Relaxed structures: P63/mmc ScTe(10-11) on I41/amd Mo2N(101)

1 cell of ScTe(10-11) on 3 of Mo2N(101), with [1-210] along [010]; the film is strained by +3.2% and −4.9% in the plane and +1.1% along its normal. The learned potential PET-MAD placed the film on the substrate, for up to three pairs of terminations. DFT then relaxed up to 6 Å on each side of the interface, with the rest of the substrate held and the rest of the film rigid, and the same atoms of each slab alone.

The interface (48 Mo, 24 N, 16 Sc and 16 Te atoms), relaxed in r2SCAN+rVV10:
104
Lattice="4.2552 0 0 -2.1276 13.4772 0 0 0 43.2" pbc="T T F"
N 2.12 1.973 7.259
N -0.008 6.466 7.259
N 2.12 10.958 7.259
Mo -0.005 1.972 7.484
Mo 2.123 6.464 7.484
Mo -0.005 10.957 7.484
N -0.007 0.134 8.134
N 2.121 4.626 8.134
N -0.007 9.119 8.134
Mo 2.124 0.214 8.301
Mo -0.004 4.707 8.301
Mo 2.124 9.199 8.301
Mo 2.13 2.884 9.134
Mo 0.003 7.376 9.134
Mo 2.13 11.869 9.134
Mo -0.001 1.282 10.01
Mo 2.127 5.774 10.01
Mo -0.001 10.267 10.01
Mo 0 4.1 10.939
Mo 2.127 8.593 10.939
Mo 0 13.085 10.939
N 2.122 3.945 11.032
N -0.006 8.438 11.032
N 2.121 12.93 11.032
N -0.004 2.214 11.913
N 2.124 6.706 11.913
N -0.004 11.199 11.913
Mo 2.128 2.106 11.996
Mo 0 6.599 11.996
Mo 2.128 11.091 11.996
Mo 0 0.364 12.933
Mo 2.128 4.856 12.933
Mo 0 9.349 12.933
Mo 0 3.31 13.764
Mo 2.128 7.802 13.764
Mo 0 12.295 13.764
Mo 2.128 1.567 14.701
Mo 0 6.06 14.701
Mo 2.128 10.552 14.701
N 0 1.47 14.754
N 2.128 5.962 14.754
N 0 10.454 14.754
Mo 2.128 4.122 15.743
N 0 4.22 15.691
Mo 0 8.614 15.743
N 2.128 8.712 15.691
Mo 2.128 13.106 15.743
N 0 13.204 15.691
Mo -0.001 2.369 16.681
Mo 2.128 6.867 16.675
Mo -0.001 11.348 16.684
Mo 2.127 0.834 17.48
Mo 0 5.282 17.498
Mo 2.126 9.789 17.494
Mo -0.002 8.095 18.31
Mo 2.128 3.598 18.414
Mo 2.127 12.506 18.41
N -0.001 3.437 18.52
N 2.126 7.982 18.523
N 0 12.517 18.52
N 2.128 1.764 19.44
Mo 0 10.601 19.373
Mo -0.001 1.549 19.504
Mo 2.126 6.098 19.488
N -0.002 6.361 19.465
N 2.128 10.709 19.499
Mo -0.001 4.458 20.306
Mo 2.125 8.856 20.438
Mo -0.003 13.331 20.438
Mo 2.126 2.812 21.162
Mo 0 7.533 21.154
Mo 2.127 11.785 21.231
Sc -0.001 1 22.319
Sc 2.128 5.774 22.359
Te 0 3.69 22.927
Sc 2.129 9.419 23.219
Sc -0.002 12.311 23.22
Te 0.001 7.266 23.892
Te 0.002 0.448 25.298
Te 0.001 10.431 25.283
Te 2.128 4.009 25.908
Sc -0.001 5.888 26.598
Sc 0.002 12.767 27.014
Te 2.128 7.725 27.25
Sc 0.002 2.623 27.36
Sc 0.003 9.52 27.985
Te 2.132 11.437 28.669
Te 2.131 1.407 28.994
Te 0 4.856 29.319
Sc 2.13 6.771 30.003
Sc 0.005 0.169 30.55
Te 0.001 8.647 30.661
Sc 2.127 3.532 30.926
Sc 2.129 10.376 31.644
Te 0.001 12.374 32.141
Te -0.001 2.245 32.501
Te 2.122 5.771 32.809
Sc -0.004 7.744 33.274
Sc 2.124 1.105 34.27
Sc -0.003 4.335 34.36
Te 2.123 9.31 34.455
Sc -0.006 11.297 34.722
Te 2.126 13.107 35.7
Te 2.127 3.406 36.018

The strained slab of P63/mmc ScTe(10-11) alone (16 Sc and 16 Te atoms), relaxed in r2SCAN+rVV10:
32
Lattice="4.2552 0 0 -2.1276 13.4772 0 0 0 26.88" pbc="T T F"
Te 0.007 3.095 6.615
Sc 2.134 4.956 7.553
Te 0.006 6.98 7.745
Sc 2.137 12.039 7.991
Sc 2.134 1.662 8.116
Sc 2.135 8.596 8.898
Te 0.008 10.6 9.441
Te 0.007 0.626 9.843
Te 2.135 3.928 10.15
Sc 0.007 5.942 10.6
Sc 0.008 12.789 11.334
Te 2.135 7.69 11.551
Sc 0.009 2.671 11.812
Sc 0.008 9.564 12.265
Te 2.137 11.481 12.95
Te 2.136 1.452 13.274
Te 0.006 4.9 13.6
Sc 2.136 6.815 14.284
Sc 0.01 0.213 14.83
Te 0.007 8.692 14.941
Sc 2.133 3.576 15.207
Sc 2.135 10.42 15.925
Te 0.007 12.419 16.421
Te 0.005 2.29 16.781
Te 2.128 5.815 17.09
Sc 0.001 7.789 17.555
Sc 2.13 1.149 18.551
Sc 0.003 4.38 18.641
Te 2.129 9.354 18.735
Sc -0.001 11.342 19.002
Te 2.132 13.151 19.981
Te 2.133 3.451 20.299

The interface (48 Mo, 24 N, 16 Sc and 16 Te atoms), relaxed in r2SCAN+rVV10:
104
Lattice="4.2552 0 0 -2.1276 13.4772 0 0 0 43.2" pbc="T T F"
N 0 0.082 7.333
N 2.128 4.574 7.333
N 0 9.067 7.333
Mo 2.128 0.324 7.537
Mo 0.001 4.817 7.537
Mo 2.128 9.309 7.537
Mo 2.131 2.863 8.35
Mo 0.004 7.356 8.35
Mo 2.131 11.848 8.35
Mo 0.006 1.319 9.103
Mo 2.133 5.812 9.103
Mo 0.006 10.304 9.103
Mo 0.004 4.06 9.97
Mo 2.131 8.553 9.97
Mo 0.003 13.045 9.97
N 2.125 3.928 10.12
N -0.003 8.42 10.12
N 2.125 12.912 10.12
N -0.003 2.241 11.049
N 2.125 6.734 11.049
N -0.003 11.226 11.049
Mo 2.129 2.125 11.2
Mo 0.001 6.617 11.2
Mo 2.129 11.11 11.2
Mo 0.003 0.396 12.038
Mo 2.131 4.888 12.038
Mo 0.003 9.381 12.038
Mo 0 3.31 12.869
Mo 2.128 7.802 12.869
Mo 0 12.295 12.869
Mo 2.128 1.567 13.806
Mo 0 6.06 13.806
Mo 2.128 10.552 13.806
N 0 1.47 13.859
N 2.128 5.962 13.859
N 0 10.454 13.859
Mo 2.128 4.122 14.849
N 0 4.22 14.796
Mo 0 8.614 14.849
N 2.128 8.712 14.796
Mo 2.128 13.106 14.849
N 0 13.204 14.796
Mo 0 2.379 15.785
Mo 2.128 6.872 15.785
Mo 0 11.364 15.785
Mo 2.143 0.854 16.572
Mo 0.015 5.248 16.647
Mo 2.116 9.832 16.601
Mo 2.152 3.594 17.506
Mo -0.006 8.095 17.491
N 0.035 3.398 17.635
N 2.113 8.011 17.6
N -0.025 12.545 17.617
Mo 2.106 12.527 17.588
N 2.11 1.705 18.468
N 0.066 6.288 18.505
Mo -0.069 10.669 18.532
Mo 2.204 6.17 18.588
N 2.065 10.673 18.573
Mo -0.013 1.559 18.692
Mo 0.191 4.469 19.484
Mo 1.99 8.876 19.611
Mo -0.075 13.369 19.565
Mo 2.189 2.673 20.319
Mo 0.042 7.241 20.337
Mo 2.035 11.867 20.427
Mo -0.151 10.174 21.133
Mo -0.083 0.912 21.231
Mo 2.473 4.858 21.272
N 0.373 5.431 21.296
N 1.961 10.011 21.302
N 2.048 1.074 21.618
Sc -0.195 12.76 22.726
Te -0.604 8.17 22.921
Sc 1.552 2.48 23.178
Sc 1.234 6.216 23.156
Sc 1.72 10.187 23.349
Te 3.481 4.401 23.974
Te 3.778 0.815 24.777
Te -0.497 10.96 25.397
Te 1.53 7.444 25.93
Sc -0.608 5.536 26.629
Sc 1.597 12.234 26.943
Te 1.526 3.667 27.174
Sc -0.584 8.823 27.419
Sc 3.674 1.93 27.933
Te 1.548 0.013 28.618
Te 1.547 10.043 28.942
Te -0.583 6.594 29.268
Sc 1.547 4.679 29.951
Sc -0.579 11.281 30.498
Te 3.673 2.802 30.609
Sc 1.544 7.918 30.875
Sc 1.546 1.073 31.592
Te 1.546 12.552 32.089
Te -0.585 9.204 32.449
Te 1.539 5.679 32.757
Sc 3.668 3.705 33.222
Sc 1.54 10.345 34.219
Sc -0.586 7.114 34.308
Te 1.54 2.14 34.403
Sc 3.666 0.152 34.67
Te -0.585 11.82 35.648
Te 1.544 8.043 35.966

The interface (48 Mo, 24 N, 16 Sc and 16 Te atoms), relaxed in r2SCAN+rVV10:
104
Lattice="4.2552 0 0 -2.1276 13.4772 0 0 0 43.2" pbc="T T F"
Mo 2.124 0.096 7.237
Mo -0.004 4.589 7.237
Mo 2.124 9.081 7.237
Mo 2.132 3.605 8.219
Mo 0.005 8.097 8.219
Mo 2.132 12.59 8.219
N 2.132 1.623 8.446
N 0.005 6.115 8.446
N 2.132 10.608 8.446
Mo 0.005 2.026 8.895
Mo 2.132 6.519 8.895
Mo 0.005 11.011 8.895
Mo 2.126 0.132 9.943
N -0.006 0.173 9.892
Mo -0.002 4.624 9.943
N 2.122 4.665 9.892
Mo 2.126 9.117 9.943
N -0.006 9.157 9.892
Mo 2.128 2.851 10.89
Mo 0.001 7.343 10.89
Mo 2.128 11.836 10.89
Mo 0.001 1.339 11.644
Mo 2.129 5.831 11.644
Mo 0.001 10.323 11.644
Mo 0 4.045 12.598
Mo 2.128 8.537 12.598
Mo 0 13.029 12.598
N 2.128 3.947 12.651
N 0 8.439 12.651
N 2.128 12.931 12.651
Mo 2.128 2.106 13.64
N 0 2.204 13.588
Mo 0 6.599 13.64
N 2.128 6.697 13.588
Mo 2.128 11.091 13.64
N 0 11.189 13.588
Mo 0 0.364 14.577
Mo 2.128 4.856 14.577
Mo 0 9.349 14.577
Mo 0 3.31 15.409
Mo 2.128 7.802 15.409
Mo 0 12.295 15.409
Mo 2.125 1.601 16.309
N 2.141 5.945 16.348
Mo 0.009 6.076 16.316
Mo 2.119 10.59 16.329
N 0 1.45 16.378
N -0.018 10.443 16.401
N 0.002 4.237 17.304
N 2.146 8.766 17.319
Mo 2.127 4.117 17.357
Mo 0.018 8.594 17.376
Mo 2.112 13.091 17.381
N -0.012 13.277 17.355
Mo -0.02 2.41 18.296
Mo 2.167 6.925 18.284
Mo -0.03 11.427 18.313
Mo 0.113 5.328 19.147
Mo 2.063 0.84 19.184
Mo 2.091 9.832 19.185
Mo 2.131 3.482 20.022
N 2.175 8.002 20.044
N -0.022 3.546 20.056
Mo 0.044 7.918 20.054
Mo 2.069 12.466 20.073
N -0.051 12.55 20.158
Mo -0.041 1.722 20.917
Mo 2.308 6.094 20.855
Mo -0.075 10.659 20.965
N 0.175 6.072 21.084
N 2.04 10.627 21.085
N 2.113 1.744 21.237
Sc -0.101 13.342 22.22
Te -0.606 8.67 22.856
Sc 1.53 2.846 23.011
Sc 1.087 6.49 23.132
Sc 1.957 11.022 23.148
Te -0.703 4.544 24.028
Te 4.059 0.593 24.347
Te -0.298 10.949 25.54
Te 1.69 7.438 25.969
Sc -0.416 5.514 26.698
Sc 1.801 12.201 27.046
Te 1.718 3.633 27.243
Sc -0.403 8.811 27.49
Sc 3.865 1.913 28.031
Te -0.389 13.474 28.716
Te 1.737 10.026 29.04
Te -0.393 6.578 29.366
Sc 1.737 4.662 30.049
Sc -0.389 11.264 30.596
Te -0.392 2.786 30.707
Sc 1.734 7.901 30.973
Sc 1.736 1.057 31.69
Te 1.736 12.536 32.187
Te -0.394 9.188 32.547
Te 1.729 5.662 32.855
Sc -0.398 3.689 33.321
Sc 1.731 10.329 34.317
Sc -0.396 7.098 34.406
Te 1.73 2.123 34.501
Sc 3.856 0.136 34.768
Te -0.395 11.804 35.746
Te 1.734 8.027 36.064
